Relaxed structures from a DFT study of interstitial F in SiO2 (P3221)

They can include metastable forms and reference structures, such as a clean host or a free molecule. Learned potentials proposed many of the starting structures, and made any amorphous part.

A periodic cell (FO96Si48, net moment 1 μB), relaxed in HSE06:
145
Lattice="-12.4556 4.3147 0 -2.4911 -12.9442 0 7.4733 4.3147 10.9336" pbc="T T T"
Si -6.305 -10.683 0.002
Si -8.702 -6.354 0.012
Si -3.688 -6.356 0.035
Si -1.233 -2.134 -0.001
Si -6.215 -2.028 0.016
Si -13.561 -6.929 0.218
O -2.551 -10.718 0.702
O -7.251 -6.114 0.673
O -2.27 -6.098 0.747
O -9.736 -1.834 0.683
O -4.813 -1.709 0.735
O -7.332 2.595 0.699
O -5.036 -10.252 0.879
O -12.273 -6.203 0.859
O 0.088 -1.937 0.875
F -13.552 -8.342 0.958
O -2.396 -2.658 0.976
O -4.923 1.68 1.009
O -9.81 1.862 1.014
O -4.767 -6.823 1.134
O -12.227 -2.527 1.091
O -7.263 -2.503 1.145
O -9.728 -6.806 1.17
Si -3.786 -10.745 1.745
Si -6.204 -6.563 1.816
Si -1.171 -6.568 1.832
Si -8.699 -2.273 1.833
Si -3.719 -2.252 1.784
Si -6.279 2.048 1.786
Si -11.134 -6.614 1.931
Si -11.156 2.026 1.87
O -1.585 0.745 2.388
O -6.697 -7.92 2.522
O -9.173 -3.642 2.535
O -4.247 -3.574 2.529
O -6.812 0.709 2.498
O -1.635 -7.928 2.551
O -11.491 0.609 2.571
O -11.507 -7.99 2.683
O -3.511 -9.723 2.948
O -6.086 -5.402 2.93
O -1.001 -5.415 2.945
O -3.415 -1.095 2.861
O -6.034 3.18 2.906
O -11.033 -5.426 3.015
O -8.616 -1.124 2.964
O 1.504 -1.206 3.054
Si -2.485 0.031 3.533
Si -7.612 -8.654 3.626
Si -5.146 -4.306 3.643
Si -7.68 -0.006 3.648
Si -2.579 -8.622 3.653
Si -10.072 -4.326 3.686
Si -0.041 -4.336 3.66
Si -10.05 4.269 3.719
O -3.549 -7.529 4.323
O -0.968 -3.184 4.302
O -3.445 1.111 4.252
O 1.451 1.099 4.344
O -8.571 -7.584 4.356
O -10.979 -3.221 4.425
O -6.081 -3.23 4.388
O -8.605 1.078 4.398
O -1.519 -0.638 4.637
O -4.17 -5.008 4.719
O -6.689 -0.69 4.721
O -4.166 3.594 4.726
O -1.661 -9.323 4.777
O -9.109 -5.032 4.768
O 0.828 -5.025 4.828
O -9.177 3.61 4.905
Si -3.662 -6.361 5.425
Si -1.102 -2.002 5.389
Si -3.645 2.227 5.399
Si -8.659 -6.413 5.461
Si 1.328 -6.378 5.536
Si -6.176 -2.027 5.457
Si -8.679 2.22 5.535
Si 1.317 2.25 5.469
O -7.211 -6.183 6.12
O -2.216 -6.119 6.09
O 0.3 -1.768 6.148
O -4.731 -1.725 6.101
O -2.244 2.503 6.14
O -7.218 2.464 6.165
O 2.736 2.514 6.186
O -9.712 -1.788 6.255
O -2.221 -2.413 6.473
O -4.722 1.717 6.495
O -4.699 -6.819 6.569
O -7.203 -2.46 6.621
O 0.246 1.789 6.585
O -7.226 6.108 6.602
O 0.255 -6.833 6.651
O 2.755 -2.565 6.694
Si -6.135 -6.572 7.25
Si -3.645 -2.212 7.19
Si -6.11 2.034 7.245
Si -1.207 -6.558 7.268
Si -8.621 -2.249 7.348
Si 1.303 -2.242 7.32
Si -1.185 2.057 7.271
Si 3.808 2.074 7.308
O -4.104 -3.627 7.815
O -1.698 -7.912 7.986
O -9.069 -3.626 8.044
O 0.749 -3.578 8.023
O -6.613 0.692 7.999
O -1.664 0.699 7.994
O 3.318 0.727 8.042
O -4.08 5.02 7.999
O -6.039 -5.358 8.307
O -1.157 -5.36 8.345
O -5.943 3.206 8.334
O -3.525 -1.109 8.361
O 1.429 -1.067 8.418
O -1.081 3.232 8.369
O 3.956 3.25 8.405
O 3.964 -5.417 8.483
Si -5.049 -4.266 8.953
Si 2.423 -8.628 9.142
Si -0.225 -4.285 9.094
Si -2.617 0.002 9.092
Si 2.37 0.023 9.138
Si -7.576 0.051 9.111
Si -5.043 4.315 9.079
Si -0.153 4.332 9.089
O -5.922 -3.07 9.611
O 1.52 -7.501 9.849
O -1.155 -3.187 9.815
O -3.579 1.102 9.772
O -6.002 5.41 9.759
O -1.088 5.437 9.786
O 3.93 -3.208 9.853
O 1.43 1.113 9.857
O -4.136 -4.969 10.08
O 0.665 -5.032 10.204
O -1.715 -0.673 10.247
O 3.304 -0.69 10.243
O -6.48 -0.536 10.225
O -4.147 3.621 10.221
O 0.758 3.626 10.214
O 5.823 3.586 10.256
Si -3.687 2.243 10.91
Si -1.243 6.627 10.863

A periodic cell (FO96Si48, charge -1), relaxed in HSE06:
145
Lattice="-12.4556 4.3147 0 -2.4911 -12.9442 0 7.4733 4.3147 10.9336" pbc="T T T"
Si -6.268 -10.666 0.008
Si -8.68 -6.353 0.018
Si -3.619 -6.432 0.039
Si -6.162 -2.058 0.017
Si -1.204 -2.079 0.016
Si -13.548 -6.637 0.073
O -7.211 -6.128 0.651
O -9.733 -1.854 0.686
O -4.769 -1.739 0.75
O -7.306 2.616 0.704
F -13.286 -8.159 0.788
O -2.248 -6.067 0.805
O -12.19 -6.048 0.829
O 0.143 -1.825 0.83
O -2.528 -10.903 0.878
O -5.009 -10.259 0.897
O -4.902 1.688 1
O -9.779 1.872 0.989
O -4.736 -6.85 1.131
O -12.215 -2.564 1.109
O -2.322 -2.585 1.058
O -7.241 -2.479 1.136
O -9.684 -6.776 1.197
Si -3.785 -10.791 1.799
Si -6.172 -6.578 1.801
Si -8.677 -2.263 1.829
Si -3.691 -2.265 1.826
Si -11.124 2.097 1.832
Si -6.253 2.059 1.783
Si -1.149 -6.583 1.863
Si -11.126 -6.548 1.906
O -6.683 -7.92 2.526
O -4.191 -3.629 2.516
O -11.502 0.684 2.536
O -6.781 0.712 2.485
O -1.717 0.734 2.461
O -1.648 -7.93 2.583
O -9.11 -3.63 2.554
O -11.461 -7.914 2.703
O -6.065 -5.411 2.913
O -8.6 -1.099 2.945
O -6.012 3.178 2.915
O -3.549 -9.742 3.007
O -10.997 -5.385 3.032
O -0.933 -5.428 2.969
O -3.494 -1.136 2.956
O 1.543 -1.139 3.008
Si -7.598 -8.647 3.634
Si -5.122 -4.323 3.632
Si -0.003 -4.301 3.643
Si -7.653 0.005 3.637
Si -2.575 0.016 3.609
Si -2.597 -8.639 3.673
Si -10.03 -4.302 3.699
Si -10.009 4.316 3.697
O -6.042 -3.212 4.34
O -0.958 -3.174 4.292
O -3.54 1.074 4.349
O -8.56 -7.578 4.361
O -3.552 -7.535 4.352
O -10.915 -3.173 4.43
O -8.57 1.096 4.382
O 1.467 1.104 4.358
O -4.187 -5.025 4.742
O -6.669 -0.69 4.708
O -1.573 -0.643 4.69
O -4.159 3.602 4.74
O -1.664 -9.321 4.802
O -9.076 -5.017 4.786
O 0.896 -4.967 4.807
O -9.146 3.619 4.879
Si -6.163 -2.035 5.439
Si -1.121 -2.015 5.4
Si -8.649 -6.409 5.47
Si -3.673 -6.373 5.455
Si 1.367 -6.326 5.533
Si -8.667 2.229 5.528
Si -3.672 2.242 5.454
Si 1.318 2.248 5.48
O -7.202 -6.204 6.136
O -2.231 -6.107 6.118
O -4.73 -1.734 6.11
O -2.243 2.505 6.149
O 0.277 -1.764 6.157
O -7.229 2.449 6.211
O 2.73 2.514 6.209
O -9.7 -1.733 6.291
O -2.229 -2.474 6.469
O -4.705 -6.85 6.597
O 0.257 -6.791 6.609
O 2.732 -2.567 6.648
O -7.216 -2.503 6.559
O -4.726 1.791 6.584
O 0.245 1.77 6.587
O -7.227 6.119 6.605
Si -3.651 -2.26 7.194
Si -6.141 -6.599 7.281
Si -1.193 -6.552 7.266
Si 1.299 -2.248 7.306
Si -6.142 2.019 7.324
Si -1.184 2.044 7.275
Si 3.811 2.076 7.321
Si -8.591 -2.242 7.356
O -4.105 -3.692 7.766
O -1.665 -7.924 7.967
O -9.082 -3.636 8.004
O 0.749 -3.581 8.018
O -1.672 0.688 7.989
O -4.107 4.988 8.018
O -6.572 0.667 8.057
O 3.341 0.723 8.056
O -6.047 -5.398 8.34
O -1.127 -5.382 8.371
O -3.49 -1.16 8.364
O 1.445 -1.075 8.401
O -6.013 3.22 8.397
O -1.051 3.218 8.372
O 3.947 3.257 8.412
O 4.051 -5.455 8.501
Si -5.052 -4.276 8.952
Si 2.421 -8.608 9.125
Si -0.208 -4.286 9.107
Si -2.615 -0.026 9.092
Si 2.417 -0.028 9.143
Si -5.069 4.304 9.117
Si -0.099 4.306 9.081
Si -7.39 -0.104 9.238
O -5.896 -3.05 9.514
O 1.526 -7.47 9.826
O -1.147 -3.193 9.822
O -3.565 1.083 9.772
O -5.992 5.423 9.812
O -1.015 5.391 9.824
O 4.09 -3.321 9.946
O 1.488 1.04 9.91
O -4.067 -5.009 10.001
O 0.696 -5.006 10.222
O 3.365 -0.793 10.192
O -1.681 -0.673 10.238
O -4.16 3.592 10.24
O 0.848 3.576 10.161
O 5.805 3.606 10.247
O -6.401 -0.791 10.254
Si -1.202 6.63 10.844
Si -3.688 2.21 10.918

A periodic cell (FO96Si48, net moment 1 μB), relaxed in DD-r2SCAN (41.7% exact exchange):
145
Lattice="-12.2604 4.2471 0 -2.4521 -12.7414 0 7.3562 4.2471 10.7833" pbc="T T T"
Si -6.193 -10.503 0.01
Si -8.538 -6.229 0.015
Si -3.604 -6.229 0.038
Si -6.095 -1.975 0.017
Si -13.311 -6.855 0.253
O -7.072 -6.009 0.615
O -9.532 -1.798 0.637
O -7.134 2.532 0.633
O -2.173 -5.99 0.7
O -4.672 -1.697 0.679
O -2.433 -10.522 0.775
O -4.891 -10.082 0.811
O -12.004 -6.148 0.829
O -12.097 2.311 0.788
F -13.307 -8.253 0.978
O -2.288 -2.637 1.026
O -11.976 -2.503 1.121
O -4.769 1.634 1.07
O -9.572 1.834 1.06
O -9.491 -6.703 1.21
O -4.632 -6.71 1.164
O -7.096 -2.452 1.172
Si -3.707 -10.589 1.734
Si -6.085 -6.48 1.788
Si -1.131 -6.492 1.81
Si -8.545 -2.252 1.81
Si -3.64 -2.249 1.768
Si -10.952 1.967 1.842
Si -6.155 1.985 1.771
Si -10.907 -6.546 1.931
O -1.576 0.697 2.327
O -6.611 -7.84 2.434
O -6.727 0.656 2.439
O -1.645 -7.848 2.472
O -9.04 -3.62 2.468
O -4.208 -3.565 2.463
O -11.321 0.558 2.512
O -11.303 -7.921 2.645
O -6.021 -5.36 2.932
O -3.382 -1.118 2.866
O -5.969 3.095 2.907
O -3.502 -9.606 2.969
O -10.86 -5.382 3.025
O -0.991 -5.381 2.953
O 1.454 -1.216 3.037
O -8.51 -1.14 2.964
Si -2.465 0.028 3.489
Si -7.513 -8.514 3.569
Si -2.571 -8.481 3.607
Si -9.922 -4.25 3.646
Si -0.054 -4.272 3.619
Si -5.102 -4.238 3.601
Si -7.595 0 3.607
Si -9.918 4.201 3.671
O -3.518 -7.359 4.229
O -0.971 -3.104 4.21
O -3.41 1.132 4.159
O 1.407 1.136 4.219
O -8.449 -7.414 4.254
O -10.816 -3.124 4.338
O -6.022 -3.131 4.29
O -8.507 1.112 4.303
O -1.512 -0.593 4.616
O -1.655 -9.126 4.75
O -4.141 -4.882 4.708
O -6.624 -0.632 4.713
O -4.111 3.583 4.687
O -8.967 -4.9 4.752
O 0.809 -4.898 4.812
O -9.096 3.592 4.901
Si -1.07 -1.959 5.323
Si -3.57 2.22 5.32
Si -8.501 -6.287 5.39
Si -3.594 -6.233 5.359
Si -6.074 -1.969 5.389
Si 1.311 2.239 5.381
Si 1.329 -6.251 5.475
Si -8.543 2.211 5.466
O -7.045 -6.087 6.01
O -2.137 -6.014 5.973
O 0.342 -1.759 6.043
O -4.616 -1.691 5.98
O -7.067 2.458 6.026
O -2.161 2.468 6.026
O 2.742 2.471 6.056
O -9.51 -1.753 6.162
O -2.147 -2.388 6.425
O -4.608 1.7 6.428
O -4.573 -6.72 6.526
O 0.291 1.748 6.514
O -7.065 6.005 6.542
O 0.293 -6.724 6.599
O -7.038 -2.431 6.579
O 2.762 -2.541 6.65
Si -3.582 -2.196 7.094
Si -6.013 1.986 7.125
Si -6.021 -6.504 7.161
Si -1.179 -6.478 7.168
Si 1.298 -2.245 7.232
Si -1.146 1.991 7.168
Si 3.761 2.011 7.201
Si -8.463 -2.241 7.27
O -4.081 -3.599 7.679
O -1.695 -7.834 7.833
O -6.562 0.64 7.799
O -1.65 0.633 7.841
O -8.941 -3.619 7.913
O 0.724 -3.58 7.891
O 3.24 0.668 7.889
O -4.04 4.88 7.852
O -5.961 -5.332 8.248
O -1.176 -5.32 8.271
O -3.496 -1.129 8.283
O 1.383 -1.102 8.348
O -5.884 3.099 8.262
O -1.072 3.121 8.296
O 3.868 3.151 8.322
O 3.903 -5.388 8.436
Si -4.991 -4.212 8.841
Si 2.355 -8.504 9.022
Si -0.256 -4.226 8.979
Si -2.597 0 8.967
Si 2.307 0.017 9.014
Si -7.467 0.06 8.973
Si -4.999 4.234 8.956
Si -0.169 4.255 8.963
O -5.859 -3.027 9.496
O -1.161 -3.093 9.645
O -3.534 1.131 9.598
O -5.95 5.354 9.575
O -1.099 5.373 9.614
O 1.46 -7.355 9.673
O 3.858 -3.121 9.691
O 1.378 1.13 9.684
O -4.064 -4.858 9.973
O 0.604 -4.927 10.122
O -1.711 -0.622 10.148
O 3.238 -0.636 10.14
O -6.318 -0.414 10.07
O -4.118 3.601 10.127
O 0.743 3.615 10.111
O 5.698 3.555 10.164
Si -1.188 6.533 10.713
Si 6.159 2.15 10.78
Si -3.612 2.228 10.764

A periodic cell (FO96Si48, charge -1), relaxed in DD-r2SCAN (41.7% exact exchange):
145
Lattice="-12.2604 4.2471 0 -2.4521 -12.7414 0 7.3562 4.2471 10.7833" pbc="T T T"
Si -3.546 -6.306 0.033
Si -8.513 -6.229 0.019
Si -6.051 -2.009 0
Si -1.174 -2.024 0.011
Si -13.299 -6.534 0.106
O -7.031 -6.02 0.594
O -9.538 -1.819 0.629
O -7.083 2.54 0.613
O -4.772 -10.114 0.731
O -2.152 -5.964 0.736
O -4.634 -1.734 0.676
O -12.044 2.443 0.731
F -13.015 -8.072 0.757
O -11.893 -5.982 0.753
O -9.535 1.873 1.03
O -2.32 -10.714 1.113
O -11.974 -2.542 1.14
O -2.216 -2.53 1.113
O -7.08 -2.436 1.147
O -4.696 1.709 1.095
O -9.439 -6.667 1.241
O -4.603 -6.733 1.163
Si -3.701 -10.617 1.806
Si -6.055 -6.489 1.775
Si -1.122 -6.499 1.835
Si -8.526 -2.234 1.792
Si -3.621 -2.248 1.801
Si -6.108 2.019 1.764
Si -10.92 2.063 1.791
Si -10.899 -6.466 1.886
O -6.593 -7.835 2.447
O -6.66 0.673 2.422
O -1.75 0.719 2.407
O -1.683 -7.827 2.515
O -8.985 -3.592 2.488
O -4.148 -3.607 2.45
O -11.336 0.659 2.463
O -11.266 -7.824 2.652
O -6 -5.358 2.911
O -8.483 -1.092 2.914
O -3.496 -1.137 2.942
O -5.972 3.125 2.912
O -3.617 -9.566 3.018
O -0.937 -5.366 2.952
O -10.84 -5.323 3.019
O 1.487 -1.126 2.979
Si -7.513 -8.488 3.58
Si -2.63 -8.475 3.627
Si -9.902 -4.21 3.646
Si -5.082 -4.238 3.584
Si -0.03 -4.213 3.581
Si -7.557 0.027 3.576
Si -2.598 0.03 3.565
Si -9.876 4.264 3.643
O -5.994 -3.096 4.224
O -0.981 -3.073 4.179
O 1.419 1.147 4.241
O -8.441 -7.376 4.255
O -3.542 -7.334 4.27
O -10.788 -3.062 4.316
O -8.468 1.146 4.255
O -3.553 1.104 4.264
O -4.174 -4.872 4.737
O -6.617 -0.621 4.696
O -1.611 -0.589 4.665
O -4.14 3.599 4.717
O -1.706 -9.129 4.763
O -8.967 -4.865 4.77
O 0.851 -4.824 4.773
O -9.052 3.609 4.86
Si -1.122 -1.96 5.321
Si -8.513 -6.26 5.399
Si -3.631 -6.218 5.403
Si 1.337 -6.188 5.449
Si -6.079 -1.97 5.362
Si -8.544 2.216 5.446
Si -3.63 2.241 5.387
Si 1.285 2.246 5.391
O -7.068 -6.077 6.046
O -2.181 -5.975 6.024
O -4.636 -1.693 5.99
O 0.286 -1.733 6.039
O -2.187 2.47 6.034
O -7.103 2.395 6.104
O 2.704 2.497 6.083
O -9.521 -1.701 6.167
O -2.18 -2.454 6.407
O 0.27 -6.673 6.54
O -7.076 -2.477 6.499
O 0.264 1.729 6.512
O -4.629 1.773 6.541
O -7.096 6.021 6.53
O -4.612 -6.73 6.557
O 2.699 -2.551 6.567
Si -3.61 -2.248 7.092
Si -6.058 -6.517 7.203
Si -1.182 -6.469 7.17
Si 1.263 -2.252 7.194
Si -6.059 1.95 7.235
Si -1.171 1.977 7.168
Si 3.737 2.014 7.205
Si -8.465 -2.239 7.252
O -4.114 -3.664 7.62
O -1.681 -7.851 7.799
O -1.683 0.621 7.833
O -8.994 -3.626 7.854
O 0.687 -3.587 7.851
O -6.492 0.586 7.92
O 3.238 0.654 7.876
O -4.099 4.859 7.871
O -5.988 -5.371 8.307
O -1.143 -5.362 8.323
O -3.473 -1.191 8.287
O 1.384 -1.126 8.322
O -5.979 3.113 8.335
O -1.062 3.105 8.297
O 3.841 3.142 8.337
O 3.948 -5.427 8.426
Si -5.006 -4.217 8.845
Si -0.13 4.227 8.946
Si 2.33 -8.486 8.997
Si -0.236 -4.232 8.988
Si -2.609 -0.037 8.968
Si 2.336 -0.041 9.002
Si -5.046 4.225 8.997
Si -7.311 -0.125 9.122
O -5.848 -2.996 9.393
O 1.428 -7.338 9.643
O -3.54 1.095 9.605
O -1.039 5.329 9.642
O -5.957 5.367 9.639
O -1.146 -3.11 9.662
O 1.422 1.058 9.713
O 3.998 -3.238 9.769
O -3.974 -4.89 9.871
O 0.678 -4.887 10.118
O 3.284 -0.738 10.08
O -1.677 -0.629 10.129
O -4.141 3.565 10.139
O 0.821 3.568 10.05
O 5.677 3.591 10.142
O -6.355 -0.778 10.175
Si -1.138 6.545 10.682
Si 1.232 -6.228 10.78
Si -3.626 2.19 10.769

A periodic cell (FO96Si48, net moment 1 μB), relaxed in r2SCAN:
145
Lattice="-12.2978 4.2601 0 -2.4596 -12.7802 0 7.3787 4.2601 10.8319" pbc="T T T"
Si -8.538 -6.238 0.013
Si -6.081 -1.993 0.009
Si -13.32 -6.635 0.12
Si -3.58 -6.29 0.052
O -7.037 -6.041 0.58
O -9.527 -1.803 0.618
O -4.628 -1.716 0.645
O -7.1 2.545 0.609
O -11.934 -6.062 0.744
O -2.134 -5.995 0.695
O -12.056 2.382 0.706
O -4.87 -10.067 0.753
O -2.407 -10.486 0.9
F -13.327 -8.087 0.878
O -2.212 -2.613 1.092
O -4.729 1.647 1.113
O -9.541 1.83 1.092
O -4.601 -6.756 1.212
O -11.979 -2.541 1.161
O -7.073 -2.465 1.195
O -9.454 -6.718 1.252
Si -3.764 -10.583 1.78
Si -6.085 -6.516 1.8
Si -1.117 -6.525 1.836
Si -8.548 -2.268 1.815
Si -3.62 -2.264 1.779
Si -10.963 1.998 1.821
Si -6.151 1.988 1.787
Si -10.919 -6.539 1.908
O -1.637 0.715 2.328
O -4.185 -3.617 2.443
O -6.723 0.63 2.434
O -6.624 -7.889 2.45
O -1.668 -7.897 2.478
O -9.047 -3.655 2.466
O -11.38 0.579 2.481
O -11.327 -7.933 2.612
O -3.444 -1.127 2.912
O -3.608 -9.605 3.04
O -6.053 -5.382 2.953
O -1 -5.41 2.995
O -8.54 -1.155 2.989
O 1.444 -1.179 3.019
O -6.013 3.097 2.953
O -10.911 -5.393 3.05
Si -2.525 0.047 3.518
Si -7.557 -8.528 3.604
Si -2.616 -8.485 3.643
Si -0.066 -4.255 3.622
Si -5.118 -4.239 3.602
Si -7.616 0.003 3.621
Si -9.963 -4.246 3.66
Si -9.934 4.24 3.664
O -3.56 -7.327 4.235
O -6.048 -3.088 4.239
O -1.015 -3.078 4.189
O -3.489 1.16 4.179
O 1.409 1.164 4.221
O -8.507 -7.4 4.258
O -10.876 -3.088 4.313
O -8.553 1.136 4.281
O -1.546 -0.549 4.657
O -1.695 -9.129 4.802
O -9.015 -4.869 4.812
O -4.179 -4.846 4.769
O 0.816 -4.848 4.84
O -6.653 -0.595 4.774
O -4.164 3.625 4.769
O -9.095 3.623 4.91
Si -1.091 -1.942 5.334
Si -8.538 -6.282 5.426
Si -3.619 -6.218 5.401
Si -6.093 -1.971 5.403
Si -3.606 2.24 5.377
Si 1.308 2.257 5.409
Si 1.328 -6.234 5.48
Si -8.574 2.213 5.486
O -7.059 -6.089 6.033
O -2.138 -6 5.993
O -4.624 -1.695 6.01
O 0.348 -1.737 6.03
O -2.161 2.488 6.042
O -7.092 2.385 6.1
O 2.756 2.504 6.077
O -9.525 -1.734 6.157
O -2.14 -2.407 6.467
O -4.606 1.682 6.523
O -4.581 -6.751 6.583
O 0.303 -6.731 6.627
O -7.058 -2.499 6.586
O 0.3 1.727 6.558
O -7.081 6.018 6.599
O 2.755 -2.569 6.67
Si -3.594 -2.236 7.135
Si -6.052 -6.542 7.208
Si -1.189 -6.508 7.197
Si 1.274 -2.271 7.241
Si -6.033 1.932 7.227
Si -1.157 1.977 7.201
Si 3.756 1.998 7.241
Si -8.499 -2.293 7.272
O -4.077 -3.68 7.673
O -1.704 -7.901 7.823
O -1.679 0.594 7.846
O -9.02 -3.688 7.883
O 0.681 -3.631 7.869
O -6.511 0.551 7.94
O 3.231 0.616 7.885
O -4.078 4.852 7.87
O -6.004 -5.382 8.331
O -1.218 -5.377 8.35
O -3.522 -1.183 8.362
O 1.342 -1.147 8.398
O -5.948 3.075 8.36
O -1.093 3.096 8.363
O 3.826 3.118 8.406
O 3.906 -5.48 8.485
Si -5.004 -4.239 8.877
Si -0.289 -4.241 9.009
Si -2.616 -0.019 9.014
Si 2.306 -0.028 9.043
Si -5.038 4.236 9.013
Si -0.163 4.249 8.995
Si 2.326 -8.538 9.051
Si -7.45 -0.075 9.091
O -5.86 -2.988 9.439
O -3.569 1.131 9.631
O -5.996 5.385 9.61
O -1.096 5.386 9.645
O 1.43 -7.353 9.678
O -1.196 -3.081 9.66
O 1.383 1.1 9.726
O 3.926 -3.233 9.803
O -4.053 -4.858 10.025
O 0.782 3.627 10.149
O 0.596 -4.9 10.179
O -6.391 -0.693 10.225
O 3.27 -0.698 10.154
O -1.694 -0.592 10.214
O -4.138 3.625 10.205
O 5.705 3.607 10.217
Si 1.169 -6.252 10.826
Si -3.613 2.229 10.82
Si 6.207 2.194 10.821
Si -1.159 6.557 10.757

A periodic cell (FO96Si48, charge -1), relaxed in r2SCAN:
145
Lattice="-12.2978 4.2601 0 -2.4596 -12.7802 0 7.3787 4.2601 10.8319" pbc="T T T"
Si -6.125 -10.503 -0.001
Si -3.552 -6.312 0.025
Si -8.523 -6.24 0.02
Si -1.171 -2.032 0
Si -13.339 -6.534 0.114
O -7.02 -6.022 0.58
O -9.543 -1.806 0.612
O -7.061 2.544 0.589
O -4.73 -10.154 0.692
O -11.888 -6.005 0.716
O -2.128 -5.975 0.704
O -4.617 -1.738 0.651
O -12.042 2.427 0.684
F -13.097 -8.101 0.757
O -2.188 -2.554 1.14
O -4.663 1.709 1.138
O -9.521 1.872 1.076
O -2.262 -10.666 1.217
O -4.586 -6.761 1.19
O -11.983 -2.564 1.171
O -7.075 -2.457 1.172
O -9.43 -6.704 1.267
Si -3.697 -10.64 1.834
Si -6.061 -6.516 1.787
Si -1.124 -6.531 1.841
Si -3.619 -2.265 1.806
Si -8.545 -2.25 1.799
Si -6.109 2.013 1.777
Si -10.946 2.051 1.796
Si -10.919 -6.505 1.885
O -6.61 -7.887 2.436
O -4.158 -3.642 2.444
O -6.672 0.645 2.416
O -1.731 0.702 2.405
O -1.708 -7.875 2.504
O -9.02 -3.631 2.473
O -11.373 0.63 2.46
O -11.298 -7.886 2.636
O -6.012 3.121 2.948
O -10.893 -5.365 3.045
O -6.032 -5.392 2.953
O -0.971 -5.398 2.984
O -8.523 -1.115 2.95
O -3.517 -1.148 2.966
O 1.452 -1.139 3.001
O -3.696 -9.586 3.069
Si -7.544 -8.511 3.597
Si -2.667 -8.49 3.647
Si -5.106 -4.244 3.604
Si -0.049 -4.228 3.598
Si -7.587 0.028 3.594
Si -2.605 0.034 3.579
Si -9.926 4.277 3.649
Si -9.948 -4.227 3.656
O -6.036 -3.079 4.215
O -1.011 -3.068 4.177
O -8.518 1.17 4.245
O 1.402 1.174 4.229
O -8.48 -7.374 4.252
O -3.575 -7.317 4.273
O -10.856 -3.06 4.303
O -3.577 1.13 4.254
O -1.622 -0.567 4.715
O -1.73 -9.129 4.804
O -9.002 -4.849 4.811
O -4.191 -4.841 4.793
O 0.838 -4.818 4.818
O -6.643 -0.59 4.75
O -4.155 3.64 4.764
O -9.099 3.644 4.897
Si -8.532 -6.263 5.424
Si -3.636 -6.211 5.438
Si -6.093 -1.966 5.389
Si -1.123 -1.962 5.351
Si -3.632 2.258 5.409
Si 1.291 2.266 5.409
Si 1.339 -6.206 5.469
Si -8.566 2.235 5.463
O -2.162 -5.971 6.042
O -4.626 -1.69 6
O 0.313 -1.738 6.048
O -2.168 2.488 6.046
O -7.066 -6.074 6.06
O -7.097 2.422 6.093
O 2.736 2.523 6.082
O -9.526 -1.707 6.161
O -7.074 -2.503 6.549
O -2.164 -2.479 6.467
O -4.601 -6.75 6.616
O 0.293 -6.715 6.592
O 2.74 -2.57 6.617
O 0.292 1.721 6.56
O -4.618 1.76 6.584
O -7.095 6.028 6.577
Si -3.619 -2.266 7.132
Si -6.073 -6.542 7.244
Si -1.179 -6.5 7.208
Si 1.277 -2.277 7.226
Si -1.166 1.969 7.202
Si 3.749 2.009 7.231
Si -8.491 -2.262 7.279
Si -6.076 1.942 7.253
O -4.14 -3.698 7.649
O -1.696 -7.904 7.813
O -1.689 0.589 7.846
O -9.033 -3.669 7.865
O 0.697 -3.638 7.863
O -6.532 0.555 7.912
O 3.235 0.623 7.876
O -4.118 4.846 7.884
O -6.028 -5.406 8.384
O -1.158 -5.405 8.393
O -3.507 -1.211 8.351
O 1.365 -1.156 8.385
O -6.02 3.096 8.387
O -1.083 3.089 8.364
O 3.827 3.125 8.398
O 3.924 -5.464 8.479
Si -5.037 -4.228 8.902
Si 2.322 -8.519 9.037
Si -0.234 -4.251 9.034
Si -2.624 -0.039 9.011
Si 2.327 -0.04 9.037
Si -5.079 4.232 9.032
Si -0.145 4.239 8.991
Si -7.356 -0.125 9.15
O -5.894 -2.985 9.426
O -3.567 1.116 9.631
O -6.014 5.392 9.645
O 1.403 -7.353 9.665
O -1.155 -3.101 9.684
O 1.397 1.084 9.722
O -1.075 5.358 9.665
O 3.978 -3.225 9.773
O -3.979 -4.874 9.944
O 3.288 -0.702 10.149
O 0.821 3.615 10.125
O 0.69 -4.876 10.193
O -6.386 -0.75 10.229
O -1.681 -0.605 10.199
O -4.168 3.601 10.208
O 5.692 3.624 10.208
Si -1.128 6.573 10.736
Si -3.632 2.207 10.82
Si 1.315 2.255 10.829
